Relaxed structures: P63/mmc MoS2(0001) on P212121 BaSiO3(001)

6 cells of MoS2(0001) on 2 of BaSiO3(001), with [1-100] along [010]; the film is strained by +1.4% and −4.0% in the plane and +1.3% along its normal. The learned potential PET-MAD placed the film on the substrate, for up to three pairs of terminations. DFT then relaxed up to 6 Å on each side of the interface, with the rest of the substrate held and the rest of the film rigid, and the same atoms of each slab alone.

The interface (12 Ba, 24 Mo, 36 O, 48 S and 12 Si atoms), relaxed in r2SCAN+rVV10:
132
Lattice="0 5.5765 0 -9.1388 0 0 0 0 56" pbc="T T F"
O -5.666 2.272 7.466
O -1.097 2.272 7.466
Ba -7.881 3.793 7.756
Ba -3.311 3.793 7.756
O -5.672 5.154 8.253
O -1.102 5.154 8.253
Si -5.368 1.128 8.522
Si -0.798 1.128 8.522
O -8.299 1.173 8.903
O -3.729 1.173 8.903
O -6.013 1.515 10.032
O -1.443 1.515 10.032
Si -7.636 1.656 10.351
Si -3.067 1.656 10.351
O -7.934 3.227 10.54
O -3.364 3.227 10.54
Ba -5.594 4.535 11.206
Ba -1.025 4.535 11.206
O -7.98 0.664 11.555
O -3.41 0.664 11.555
O -5.727 3.43 13.59
O -1.158 3.43 13.59
Ba -8.085 1.756 13.913
Ba -3.515 1.756 13.913
O -5.74 0.448 14.5
O -1.171 0.448 14.5
Si -6.04 4.471 14.764
Si -1.471 4.471 14.764
O -7.663 4.358 15.133
O -3.093 4.358 15.133
O -5.378 4.007 16.222
O -0.809 4.007 16.222
Si -8.325 3.893 16.59
Si -3.756 3.893 16.59
O -8.025 2.341 16.854
O -3.456 2.341 16.854
Ba -5.8 1.032 17.441
Ba -1.231 1.032 17.441
O -8.012 4.935 17.764
O -3.443 4.935 17.764
O -5.678 2.128 19.812
O -1.1 2.15 19.796
Ba -7.869 3.82 20.13
Ba -3.313 3.815 20.131
O -5.644 5.125 20.796
O -1.082 5.149 20.779
Si -5.346 1.115 21.005
Si -0.774 1.137 20.989
O -3.722 1.248 21.335
O -8.29 1.258 21.328
O -1.439 1.624 22.437
O -6.01 1.58 22.461
Si -7.647 1.672 22.828
Si -3.074 1.672 22.828
O -7.927 3.236 23.055
O -3.39 3.227 23.066
Ba -1.029 4.531 23.517
Ba -5.598 4.553 23.594
O -7.98 0.571 23.922
O -3.36 0.557 23.921
S -8.737 2.4 26.724
S -5.69 2.396 26.723
S -2.643 2.4 26.726
S -7.211 5.176 26.74
S -4.169 5.177 26.744
S -1.122 5.191 26.759
Mo -7.216 1.449 28.292
Mo -4.165 1.45 28.294
Mo -1.121 1.462 28.303
Mo -8.732 4.237 28.311
Mo -5.691 4.237 28.317
Mo -2.648 4.236 28.312
S -8.732 2.394 29.872
S -5.691 2.387 29.867
S -2.647 2.394 29.874
S -7.214 5.189 29.877
S -4.167 5.189 29.877
S -1.12 5.189 29.874
S -7.213 1.421 32.992
S -4.167 1.421 32.992
S -1.121 1.421 32.992
S -8.736 4.21 32.992
S -5.69 4.21 32.992
S -2.644 4.21 32.992
Mo -8.737 2.365 34.559
Mo -5.69 2.365 34.559
Mo -2.644 2.365 34.559
Mo -7.213 5.153 34.559
Mo -4.167 5.153 34.559
Mo -1.121 5.153 34.559
S -7.213 1.421 36.127
S -4.167 1.421 36.127
S -1.12 1.421 36.127
S -8.736 4.21 36.127
S -5.69 4.21 36.127
S -2.644 4.21 36.127
S -8.734 2.362 39.276
S -5.688 2.362 39.276
S -2.641 2.362 39.276
S -7.211 5.15 39.276
S -4.164 5.15 39.276
S -1.118 5.15 39.276
Mo -7.211 1.418 40.844
Mo -4.165 1.418 40.844
Mo -1.118 1.418 40.844
Mo -8.734 4.206 40.844
Mo -5.688 4.206 40.844
Mo -2.641 4.206 40.844
S -8.733 2.362 42.411
S -5.687 2.362 42.411
S -2.641 2.362 42.411
S -7.21 5.15 42.411
S -4.164 5.15 42.411
S -1.118 5.15 42.411
S -7.221 1.428 45.467
S -4.175 1.428 45.467
S -1.129 1.428 45.467
S -8.745 4.216 45.467
S -5.698 4.216 45.467
S -2.652 4.216 45.467
Mo -8.745 2.371 47.034
Mo -5.699 2.371 47.034
Mo -2.652 2.371 47.034
Mo -7.222 5.159 47.034
Mo -4.175 5.159 47.034
Mo -1.129 5.159 47.034
S -7.221 1.429 48.601
S -4.174 1.429 48.601
S -1.128 1.429 48.601
S -8.744 4.217 48.601
S -5.697 4.217 48.601
S -2.651 4.217 48.601

The strained slab of P63/mmc MoS2(0001) alone (24 Mo and 48 S atoms), relaxed in r2SCAN+rVV10:
72
Lattice="0 5.5765 0 -9.1388 0 0 0 0 35.84" pbc="T T F"
S -8.744 2.399 7.021
S -5.697 2.399 7.021
S -2.65 2.398 7.021
S -7.221 5.187 7.021
S -4.173 5.187 7.021
S -1.127 5.187 7.021
Mo -7.221 1.455 8.589
Mo -4.175 1.455 8.588
Mo -1.129 1.455 8.588
Mo -8.745 4.243 8.588
Mo -5.698 4.243 8.588
Mo -2.652 4.243 8.588
S -8.744 2.402 10.155
S -5.698 2.402 10.155
S -2.651 2.403 10.155
S -7.222 5.19 10.155
S -4.175 5.19 10.155
S -1.129 5.189 10.155
S -7.225 1.47 13.211
S -4.179 1.47 13.211
S -1.133 1.47 13.211
S -8.748 4.259 13.211
S -5.702 4.259 13.211
S -2.656 4.259 13.211
Mo -8.749 2.414 14.778
Mo -5.702 2.414 14.778
Mo -2.656 2.414 14.778
Mo -7.226 5.202 14.778
Mo -4.179 5.202 14.778
Mo -1.133 5.202 14.778
S -7.225 1.47 16.345
S -4.179 1.47 16.345
S -1.132 1.47 16.345
S -8.748 4.259 16.345
S -5.702 4.259 16.345
S -2.656 4.259 16.345
S -8.746 2.411 19.495
S -5.699 2.411 19.495
S -2.653 2.411 19.495
S -7.223 5.199 19.495
S -4.176 5.199 19.495
S -1.13 5.199 19.495
Mo -7.223 1.467 21.062
Mo -4.176 1.467 21.062
Mo -1.13 1.467 21.062
Mo -8.746 4.255 21.062
Mo -5.7 4.255 21.062
Mo -2.653 4.255 21.062
S -8.745 2.411 22.629
S -5.699 2.411 22.629
S -2.653 2.411 22.629
S -7.222 5.199 22.629
S -4.176 5.199 22.629
S -1.13 5.199 22.629
S -7.234 1.477 25.685
S -4.187 1.477 25.685
S -1.141 1.477 25.685
S -8.757 4.265 25.685
S -5.71 4.265 25.685
S -2.664 4.265 25.685
Mo -8.757 2.42 27.252
Mo -5.71 2.42 27.252
Mo -2.664 2.42 27.252
Mo -7.234 5.209 27.252
Mo -4.187 5.209 27.252
Mo -1.141 5.209 27.252
S -7.233 1.478 28.819
S -4.186 1.478 28.819
S -1.14 1.478 28.819
S -8.756 4.266 28.819
S -5.71 4.266 28.819
S -2.663 4.266 28.819
